Relaxed structures from a DFT study of atomic H adsorbed on Ge(100)-(2×1), with one Cl on each dimer atom

They can include metastable forms and reference structures, such as a clean host or a free molecule. Learned potentials proposed many of the starting structures, and made any amorphous part.

A slab (Cl8Ge56H17, net moment 1 μB), relaxed in r2SCAN+rVV10 with the first 32 atoms held:
81
Lattice="11.3135 0 0 0 11.3135 0 0 0 28" pbc="T T F"
H 3.676 0.848 5.005
H 9.331 0.846 5
H 4.809 1.98 5.005
H 10.467 1.982 5
H 0.846 3.675 5
H 6.505 3.676 5.005
H 1.982 4.811 5
H 7.637 4.809 5.005
H 3.675 6.503 5
H 9.333 6.505 5.005
H 4.811 7.639 5
H 10.465 7.637 5.005
H 0.848 9.333 5.005
H 6.503 9.331 5
H 1.98 10.465 5.005
H 7.639 10.467 5
Ge 2.828 0 5.937
Ge 8.485 0 5.937
Ge 0 2.828 5.937
Ge 5.657 2.828 5.937
Ge 2.828 5.657 5.937
Ge 8.485 5.657 5.937
Ge 0 8.485 5.937
Ge 5.657 8.485 5.937
Ge 1.414 1.414 7.351
Ge 7.071 1.414 7.351
Ge 4.243 4.243 7.351
Ge 9.899 4.243 7.351
Ge 1.414 7.071 7.351
Ge 7.071 7.071 7.351
Ge 4.243 9.899 7.351
Ge 9.899 9.899 7.351
Ge 11.295 0.018 8.759
Ge 2.82 2.84 8.751
Ge 8.511 2.803 8.759
Ge 0.004 5.644 8.763
Ge 5.632 5.682 8.754
Ge 2.844 8.469 8.759
Ge 8.473 8.494 8.751
Ge 5.67 11.309 8.763
Ge 4.249 1.435 10.127
Ge 7.069 4.244 10.076
Ge 9.879 7.064 10.127
Ge 1.412 9.901 10.103
Ge 1.411 4.229 10.207
Ge 4.239 7.075 10.242
Ge 7.084 9.903 10.207
Ge 9.905 1.409 10.252
Ge 2.827 0.004 11.484
Ge 5.688 2.86 11.495
Ge 8.454 5.625 11.495
Ge 11.309 8.486 11.485
Ge 0.026 2.821 11.688
Ge 2.81 5.631 11.659
Ge 5.682 8.503 11.659
Ge 8.492 11.288 11.688
Ge 1.477 1.347 13.046
Ge 7.023 1.462 12.991
Ge 4.291 4.19 13
Ge 9.851 4.29 12.99
Ge 7.124 7.023 13.001
Ge 1.356 7.107 12.994
Ge 9.967 9.837 13.047
Ge 4.206 9.957 12.994
Ge 2.339 8.974 14.219
Ge 5.149 0.523 14.252
Ge 3.365 2.31 14.272
Ge 10.79 6.164 14.252
Ge 9.004 7.949 14.272
Ge 0.567 10.748 14.295
Ge 8.219 3.094 14.367
Ge 5.507 5.807 14.362
H 4.502 6.811 14.933
Cl 9.362 1.95 15.804
Cl 6.39 4.925 16.152
Cl 5.7 0.037 16.276
Cl 2.867 2.876 16.288
Cl 11.276 5.611 16.276
Cl 8.44 8.448 16.289
Cl 2.838 8.472 16.26
Cl 0.305 11.016 16.415

A slab (Cl8Ge56H17, net moment 1 μB), relaxed in r2SCAN+rVV10 with the first 32 atoms held:
81
Lattice="11.3135 0 0 0 11.3135 0 0 0 28" pbc="T T F"
H 3.676 0.848 5.005
H 9.331 0.846 5
H 4.809 1.98 5.005
H 10.467 1.982 5
H 0.846 3.675 5
H 6.505 3.676 5.005
H 1.982 4.811 5
H 7.637 4.809 5.005
H 3.675 6.503 5
H 9.333 6.505 5.005
H 4.811 7.639 5
H 10.465 7.637 5.005
H 0.848 9.333 5.005
H 6.503 9.331 5
H 1.98 10.465 5.005
H 7.639 10.467 5
Ge 2.828 0 5.937
Ge 8.485 0 5.937
Ge 0 2.828 5.937
Ge 5.657 2.828 5.937
Ge 2.828 5.657 5.937
Ge 8.485 5.657 5.937
Ge 0 8.485 5.937
Ge 5.657 8.485 5.937
Ge 1.414 1.414 7.351
Ge 7.071 1.414 7.351
Ge 4.243 4.243 7.351
Ge 9.899 4.243 7.351
Ge 1.414 7.071 7.351
Ge 7.071 7.071 7.351
Ge 4.243 9.899 7.351
Ge 9.899 9.899 7.351
Ge 11.293 0.02 8.756
Ge 2.81 2.847 8.757
Ge 8.502 2.809 8.756
Ge 0.021 5.637 8.76
Ge 5.636 5.677 8.757
Ge 2.848 8.465 8.756
Ge 8.467 8.504 8.757
Ge 5.677 11.295 8.76
Ge 4.243 1.417 10.098
Ge 7.068 4.241 10.092
Ge 9.898 7.071 10.095
Ge 1.411 9.898 10.088
Ge 9.897 1.415 10.24
Ge 1.419 4.24 10.245
Ge 4.242 7.072 10.241
Ge 7.074 9.898 10.244
Ge 5.66 2.833 11.476
Ge 8.482 5.647 11.467
Ge 11.309 8.489 11.465
Ge 2.826 11.31 11.461
Ge 8.486 0.003 11.699
Ge 11.308 2.83 11.693
Ge 2.836 5.654 11.699
Ge 5.661 8.48 11.694
Ge 1.469 1.345 12.999
Ge 7.016 1.485 13.014
Ge 4.347 4.223 13.029
Ge 9.831 4.301 13.01
Ge 7.11 6.98 13.009
Ge 1.349 7.132 12.997
Ge 9.963 9.84 13.016
Ge 4.183 9.961 13
Ge 5.134 0.526 14.249
Ge 3.357 2.316 14.208
Ge 10.786 6.183 14.248
Ge 8.99 7.955 14.237
Ge 2.316 8.995 14.25
Ge 7.947 3.372 14.271
Ge 0.533 10.782 14.27
Ge 6.165 5.172 14.393
Cl 8.568 2.761 16.245
Cl 5.611 0.049 16.293
Cl 2.77 2.794 16.259
Cl 11.308 5.675 16.276
Cl 2.877 8.434 16.254
Cl 8.433 8.431 16.266
Cl 0.029 11.282 16.301
H 4.456 4.062 17.128
Cl 5.442 4.817 17.499

A slab (Cl8Ge56H16), relaxed in r2SCAN+rVV10 with the first 32 atoms held:
80
Lattice="11.3135 0 0 0 11.3135 0 0 0 28" pbc="T T F"
H 3.676 0.848 5.005
H 9.331 0.846 5
H 4.809 1.98 5.005
H 10.467 1.982 5
H 0.846 3.675 5
H 6.505 3.676 5.005
H 1.982 4.811 5
H 7.637 4.809 5.005
H 3.675 6.503 5
H 9.333 6.505 5.005
H 4.811 7.639 5
H 10.465 7.637 5.005
H 0.848 9.333 5.005
H 6.503 9.331 5
H 1.98 10.465 5.005
H 7.639 10.467 5
Ge 2.828 0 5.937
Ge 8.485 0 5.937
Ge 0 2.828 5.937
Ge 5.657 2.828 5.937
Ge 2.828 5.657 5.937
Ge 8.485 5.657 5.937
Ge 0 8.485 5.937
Ge 5.657 8.485 5.937
Ge 1.414 1.414 7.351
Ge 7.071 1.414 7.351
Ge 4.243 4.243 7.351
Ge 9.899 4.243 7.351
Ge 1.414 7.071 7.351
Ge 7.071 7.071 7.351
Ge 4.243 9.899 7.351
Ge 9.899 9.899 7.351
Ge 2.817 2.841 8.749
Ge 8.473 8.496 8.75
Ge 11.298 0.015 8.758
Ge 8.511 2.803 8.752
Ge 0.005 5.643 8.769
Ge 5.629 5.685 8.754
Ge 2.845 8.469 8.759
Ge 5.671 11.308 8.769
Ge 4.247 1.442 10.124
Ge 7.073 4.242 10.066
Ge 9.872 7.066 10.125
Ge 1.412 9.901 10.105
Ge 9.905 1.409 10.242
Ge 1.422 4.231 10.217
Ge 4.236 7.079 10.246
Ge 7.083 9.892 10.217
Ge 2.823 0.015 11.481
Ge 5.66 2.899 11.489
Ge 8.415 5.654 11.49
Ge 11.299 8.491 11.482
Ge 0.033 2.808 11.683
Ge 2.838 5.615 11.675
Ge 5.7 8.476 11.675
Ge 8.506 11.281 11.683
Ge 6.958 1.419 12.937
Ge 9.896 4.356 12.94
Ge 1.355 7.099 12.967
Ge 4.216 9.96 12.966
Ge 1.486 1.347 13.066
Ge 4.396 4.298 13.063
Ge 7.017 6.919 13.064
Ge 9.968 9.83 13.067
Ge 3.378 2.384 14.231
Ge 8.389 2.924 14.196
Ge 8.931 7.938 14.232
Ge 2.368 8.948 14.185
Ge 5.101 0.536 14.26
Ge 10.779 6.215 14.262
Ge 0.595 10.721 14.309
Ge 5.456 5.858 14.746
Cl 7.107 4.203 15.608
Cl 9.501 1.803 15.65
Cl 2.962 8.356 16.178
Cl 5.711 0.064 16.271
Cl 2.912 2.898 16.279
Cl 11.251 5.607 16.274
Cl 8.419 8.407 16.279
Cl 0.388 10.934 16.447
